Relaxed structures: Ge/Si0.1875Ge0.8125 on Ge0.875Sn0.125(110)

Each layer is strained to the substrate's lattice, and an alloy is one quasirandom cell.

Bulk Si0.1875Ge0.8125, strained in its (110) plane (26 Ge and 6 Si atoms), relaxed in r2SCAN+rVV10:
32
Lattice="8.1473 0 0 0 11.522 0 0 0 7.8441" pbc="T T T"
Ge 8.146 0.017 0.949
Ge 6.113 4.358 0.945
Ge 4.073 -0.001 0.98
Ge 2.036 4.358 0.996
Si 0.001 5.739 0.979
Si 4.074 5.755 0.95
Ge 2.037 10.1 0.967
Ge 6.11 10.099 0.978
Ge 0.029 1.484 2.936
Ge 4.044 1.483 2.936
Si 2.041 2.892 2.931
Ge 6.106 2.887 2.932
Ge 4.078 7.184 2.915
Ge 8.143 7.183 2.914
Ge 2.032 8.624 2.934
Ge 6.115 8.622 2.934
Ge 4.073 0.002 4.903
Ge 8.146 0.019 4.934
Ge 2.037 4.307 4.885
Ge 6.112 4.307 4.937
Ge 0.001 5.733 4.903
Ge 4.074 5.748 4.935
Ge 2.037 10.088 4.917
Ge 6.109 10.088 4.906
Ge 4.103 1.481 6.869
Si 8.119 1.479 6.869
Ge 2.009 2.856 6.873
Si 6.138 2.862 6.874
Ge 0.005 7.183 6.89
Si 4.07 7.181 6.89
Ge 2.066 8.592 6.872
Ge 6.082 8.595 6.873

A superlattice of the two layers (116 Ge and 12 Si atoms), relaxed in r2SCAN:
128
Lattice="8.1473 0 0 0 11.522 0 0 0 31.5589" pbc="T T T"
Ge 8.14 0.008 0.96
Ge 2.037 4.329 0.987
Ge 6.113 4.301 0.961
Ge 8.142 5.741 0.995
Ge 4.081 5.756 0.952
Ge 2.037 10.099 0.989
Ge 6.109 10.085 0.995
Ge 4.08 11.514 1.003
Ge 0 1.447 2.963
Ge 4.074 1.447 2.984
Ge 2.039 2.873 2.973
Ge 6.109 2.872 2.969
Ge 4.076 7.204 2.955
Ge 8.146 7.204 2.975
Ge 2.035 8.634 2.969
Ge 6.113 8.631 2.978
Ge 4.073 5.753 4.949
Ge 2.037 4.328 4.959
Ge 6.111 4.33 4.952
Ge 0.001 5.752 4.962
Ge 2.037 10.085 4.959
Ge 6.11 10.088 4.962
Ge 0.001 11.512 4.951
Ge 4.073 11.511 4.964
Ge 0 1.448 6.937
Ge 4.074 1.448 6.945
Ge 2.037 2.872 6.943
Ge 6.11 2.872 6.938
Ge 0 7.207 6.947
Ge 4.074 7.207 6.94
Ge 2.037 8.63 6.944
Ge 6.111 8.631 6.945
Ge 2.037 4.327 8.929
Ge 6.111 4.327 8.925
Ge 0 5.751 8.932
Ge 4.074 5.751 8.929
Ge 2.037 10.09 8.924
Ge 6.11 10.09 8.926
Ge 0 11.512 8.922
Ge 4.074 11.512 8.925
Ge 0 1.443 10.909
Ge 4.074 1.444 10.909
Ge 2.037 2.868 10.912
Ge 6.11 2.868 10.907
Ge 0 7.212 10.914
Ge 4.073 7.212 10.914
Ge 2.037 8.635 10.907
Ge 6.111 8.634 10.909
Ge 2.037 4.333 12.891
Ge 6.11 4.331 12.884
Ge 4.074 5.753 12.899
Ge 8.146 5.753 12.896
Ge 2.037 10.084 12.895
Ge 6.11 10.08 12.899
Ge 4.075 11.512 12.894
Ge 8.146 11.512 12.898
Ge 0 1.465 14.873
Ge 4.073 1.465 14.866
Ge 2.037 2.892 14.883
Ge 6.11 2.893 14.878
Ge 0.002 7.183 14.903
Ge 4.071 7.184 14.911
Ge 2.036 8.616 14.874
Ge 6.111 8.618 14.884
Ge 4.067 0.001 16.837
Ge 6.11 4.387 16.847
Si 0.005 5.75 16.847
Ge 2.036 10.092 16.837
Ge 6.11 10.106 16.843
Ge 0.006 0.003 16.85
Ge 2.037 4.359 16.874
Si 4.068 5.752 16.86
Ge 0.029 1.486 18.818
Ge 4.043 1.486 18.798
Si 2.038 2.892 18.804
Ge 6.108 2.888 18.808
Ge 4.076 7.187 18.805
Ge 8.145 7.188 18.784
Ge 2.034 8.623 18.808
Ge 6.112 8.623 18.8
Ge 4.074 0.005 20.769
Ge 8.145 0.022 20.814
Ge 2.037 4.308 20.758
Ge 6.112 4.305 20.816
Ge 0 5.733 20.772
Ge 4.075 5.747 20.816
Ge 2.037 10.092 20.788
Ge 6.109 10.09 20.775
Ge 4.103 1.482 22.74
Si 8.119 1.481 22.747
Ge 2.008 2.857 22.746
Ge 2.067 8.593 22.744
Ge 6.081 8.595 22.743
Si 6.139 2.862 22.751
Ge 0.005 7.184 22.759
Si 4.07 7.182 22.766
Ge 4.073 0.002 24.698
Ge 8.146 0.019 24.67
Ge 2.036 4.36 24.711
Ge 6.112 4.36 24.663
Si 0.001 5.74 24.689
Si 4.074 5.756 24.664
Ge 2.036 10.1 24.684
Ge 6.11 10.1 24.694
Si 2.04 2.897 26.645
Ge 4.078 7.181 26.627
Ge 8.143 7.18 26.625
Ge 6.115 8.62 26.65
Ge 0.029 1.489 26.654
Ge 4.043 1.49 26.653
Ge 6.107 2.893 26.651
Ge 2.032 8.622 26.651
Ge 0 0.021 28.647
Ge 4.072 0.004 28.617
Ge 2.037 4.305 28.604
Ge 0.001 5.733 28.616
Ge 4.074 5.749 28.646
Ge 2.036 10.094 28.631
Ge 6.109 10.097 28.616
Ge 6.112 4.306 28.663
Ge 4.103 1.468 30.595
Si 8.118 1.465 30.588
Ge 2.007 2.84 30.585
Si 6.139 2.843 30.59
Ge 0.002 7.209 30.581
Si 4.072 7.205 30.576
Ge 2.068 8.607 30.591
Ge 6.08 8.608 30.581
